Relaxed structures: Pbcm TlF(100) on Pnna SnWO4(010)

1 cell of TlF(100) on 1 of SnWO4(010), with [001] along [001]; the film is strained by +3.9% and −1.3% in the plane and −0.3% along its normal. The learned potential PET-MAD placed the film on the substrate, for up to three pairs of terminations. DFT then relaxed up to 6 Å on each side of the interface, with the rest of the substrate held and the rest of the film rigid, and the same atoms of each slab alone.

The interface (12 F, 32 O, 8 Sn, 12 Tl and 8 W atoms), relaxed in r2SCAN+rVV10:
72
Lattice="4.9797 0 0 0 5.5638 0 0 0 53.76" pbc="T T F"
Sn 3.763 3.904 6.599
O 4.376 2.086 7.448
O 0.465 4.723 7.496
O 2.748 3.66 8.537
O 2.319 0.748 8.581
W 3.699 1.724 9.113
W 1.234 4.558 9.156
O 4.814 0.427 9.691
O 0.26 3.183 9.722
O 2.979 2.248 10.784
O 1.988 5.019 10.847
Sn 1.387 1.391 12.014
Sn 3.593 4.173 12.014
O 2.982 0.553 13.231
O 1.998 3.335 13.231
O 0.001 2.081 14.374
O 4.978 4.863 14.374
W 3.735 0.894 14.931
W 1.245 3.675 14.931
O 2.489 2.081 15.489
O 2.491 4.863 15.489
O 4.487 0.553 16.631
O 0.492 3.335 16.631
Sn 1.103 1.391 17.848
Sn 3.877 4.173 17.848
O 4.487 2.229 19.064
O 0.492 5.011 19.064
O 2.489 0.701 20.207
O 2.491 3.483 20.207
W 3.735 1.888 20.765
W 1.245 4.67 20.765
O 0.001 0.701 21.322
O 4.978 3.483 21.322
O 2.982 2.229 22.465
O 1.998 5.011 22.465
Sn 1.387 1.391 23.681
Sn 3.593 4.173 23.681
O 2.986 0.532 24.858
O 2.009 3.313 24.932
O 4.726 2.366 25.988
O 0.139 5.113 26.024
W 3.75 0.988 26.544
W 1.276 3.818 26.599
O 2.234 1.913 27.143
O 2.623 4.833 27.154
O 4.485 0.825 28.224
O 0.6 3.442 28.267
Sn 1.22 1.621 29.076
Tl 1.542 4.486 31.809
Tl 4.011 1.832 31.864
F 1.57 1.301 32.614
F 4.04 5.013 32.555
F 4.028 2.227 34.24
F 1.54 4.09 34.219
Tl 1.538 1.721 34.999
Tl 4.029 4.631 34.96
Tl 4.028 1.845 37.853
Tl 1.538 4.514 37.857
F 1.537 1.367 38.6
F 4.027 4.992 38.598
F 4.027 2.212 40.263
F 1.542 4.147 40.265
Tl 1.539 1.734 41.009
Tl 4.03 4.627 41.009
Tl 4.026 1.853 43.913
Tl 1.54 4.508 43.914
F 1.536 1.352 44.653
F 4.031 5.02 44.662
F 4.028 2.223 46.321
F 1.544 4.135 46.328
Tl 1.541 1.738 47.069
Tl 4.03 4.618 47.072

The strained slab of Pbcm TlF(100) alone (12 F and 12 Tl atoms), relaxed in r2SCAN+rVV10:
24
Lattice="4.9797 0 0 0 5.5638 0 0 0 28.8" pbc="T T F"
Tl 4.027 1.84 6.779
Tl 1.536 4.518 6.778
F 1.537 1.352 7.524
F 4.026 5.006 7.527
F 4.026 2.24 9.169
F 1.535 4.119 9.166
Tl 1.536 1.727 9.919
Tl 4.026 4.631 9.921
Tl 4.027 1.843 12.817
Tl 1.537 4.512 12.821
F 1.537 1.365 13.563
F 4.027 4.99 13.561
F 4.027 2.21 15.227
F 1.541 4.145 15.229
Tl 1.539 1.732 15.972
Tl 4.03 4.625 15.973
Tl 4.025 1.852 18.876
Tl 1.54 4.506 18.878
F 1.536 1.351 19.616
F 4.03 5.018 19.626
F 4.027 2.221 21.284
F 1.544 4.133 21.291
Tl 1.54 1.736 22.032
Tl 4.03 4.616 22.035
